Relaxed crystal structures

Cu2ZnSiSe4 (I-4), relaxed in r2SCAN:
{"group": "I-4", "cell": {"a": 5.56, "c": 10.937}, "sites": [["Cu", "2a", 0, 0, 0], ["Cu", "2c", 0, 0.5, 0.25], ["Zn", "2b", 0, 0, 0.5], ["Si", "2d", 0, 0.5, 0.75], ["Se", "8g", 0.2368, 0.2554, 0.8709]]}

Cu2BeSiSe4 (I-4), relaxed in r2SCAN:
{"group": "I-4", "cell": {"a": 5.466, "c": 10.525}, "sites": [["Cu", "2a", 0, 0, 0], ["Cu", "2c", 0, 0.5, 0.25], ["Be", "2b", 0, 0, 0.5], ["Si", "2d", 0, 0.5, 0.75], ["Se", "8g", 0.2539, 0.2703, 0.8781]]}

LiCu2VSe4 (P-42m), relaxed in r2SCAN:
{"group": "P-42m", "cell": {"a": 5.553, "c": 6.183}, "sites": [["V", "1a", 0, 0, 0], ["Cu", "2e", 0.5, 0, 0], ["Li", "1c", 0, 0, 0.5], ["Se", "4n", 0.2398, 0.2398, 0.221]]}

LiCu2VSe4 (P-42m), relaxed in r2SCAN:
{"group": "P-42m", "cell": {"a": 5.555, "c": 5.792}, "sites": [["V", "1a", 0, 0, 0], ["Cu", "2e", 0.5, 0, 0], ["Li", "1b", 0.5, 0.5, 0.5], ["Se", "4n", 0.2343, 0.2343, 0.2388]]}

Cu2BeTiSe4 (P-42m), relaxed in r2SCAN:
{"group": "P-42m", "cell": {"a": 5.589, "c": 5.501}, "sites": [["Ti", "1a", 0, 0, 0], ["Cu", "2e", 0.5, 0, 0], ["Be", "1c", 0, 0, 0.5], ["Se", "4n", 0.2402, 0.2402, 0.2644]]}

Cu2BeSiSe4 (I-42m), relaxed in r2SCAN:
{"group": "I-42m", "cell": {"a": 5.312, "c": 11.176}, "sites": [["Be", "2a", 0, 0, 0], ["Si", "2b", 0, 0, 0.5], ["Cu", "4d", 0, 0.5, 0.25], ["Se", "8i", 0.247, 0.247, 0.1187]]}

Cu2GaAlSe4 (I-42m), relaxed in r2SCAN:
{"group": "I-42m", "cell": {"a": 5.542, "c": 11.295}, "sites": [["Al", "2a", 0, 0, 0], ["Ga", "2b", 0, 0, 0.5], ["Cu", "4d", 0, 0.5, 0.25], ["Se", "8i", 0.2481, 0.2481, 0.1272]]}
